Relaxed point defects in Nb4N5 (I4/m)

Each is one defect in a periodic cell, named by the atoms that it adds and removes. Nearby atoms may have rearranged, and its site needn't be the most stable one. Unless it was free, the lattice is the bulk crystal's, which may come from another functional.

Rh in place of one Nb atom (N40Nb31Rh), relaxed in r2SCAN:
72
Lattice="-6.8792 6.8792 0 -6.8792 -6.8792 0 6.8792 0 8.5596" pbc="T T T"
N -6.848 -6.834 0
Rh -6.09 -4.822 0
N -8.101 -4.135 0
N -5.579 -2.785 0
Nb -7.557 -1.935 0
N -9.678 -1.33 0
N -2.818 -1.348 0
Nb -11.892 -0.757 0
Nb -4.865 -0.686 0
N -6.837 0.015 0
Nb -1.886 0.611 0
Nb -8.772 0.683 0
N -10.961 1.269 0
N -4.092 1.328 0
Nb -6.155 2.003 0
N -8.208 2.783 0
N -5.539 4.074 0
Nb -7.608 4.918 0
Nb -4.173 -5.37 2.109
N -6.219 -4.7 2.143
N -3.466 -3.429 2.134
N -7.524 -2.1 2.138
N -0.643 -2.139 2.141
Nb -9.609 -1.494 2.11
Nb -2.713 -1.488 2.142
N -4.765 -0.622 2.13
N -9.024 0.632 2.117
N -2.12 0.643 2.131
N -6.255 2.104 2.121
Nb -1.47 2.716 2.146
N -3.425 3.426 2.131
Nb -5.383 4.146 2.137
N -4.761 6.233 2.138
Nb -5.413 -2.683 2.166
Nb -4.163 1.475 2.184
Nb -8.4 2.717 2.151
N -4.089 -5.548 4.227
Nb -6.164 1.927 4.212
N -1.321 -4.083 4.284
N -5.567 -2.811 4.297
Nb -7.606 -1.951 4.281
Nb -0.727 -1.951 4.278
N -2.808 -1.322 4.29
Nb -4.929 -0.725 4.259
Nb 1.951 -0.725 4.3
N -6.892 -0.003 4.275
N -0.013 -0.003 4.285
Nb -8.85 0.722 4.28
Nb -1.971 0.722 4.279
N -4.089 1.331 4.333
Nb 0.715 1.927 4.348
N -1.321 2.796 4.275
N -5.567 4.068 4.263
N -2.808 5.558 4.269
N -2.12 -6.236 6.429
Nb -1.47 -4.163 6.413
N -3.425 -3.453 6.429
Nb -5.383 -2.733 6.422
Nb 1.466 -2.683 6.394
N -0.644 -2.1 6.422
Nb -2.73 -1.494 6.45
N -4.761 -0.647 6.421
N 2.114 -0.622 6.43
N -2.145 0.632 6.442
Nb 2.716 1.475 6.376
N 0.624 2.104 6.439
N -6.219 2.179 6.416
Nb -1.521 2.717 6.409
N -3.466 3.451 6.426
N -0.643 4.74 6.418
Nb -2.713 5.391 6.418
Nb -4.173 1.509 6.451
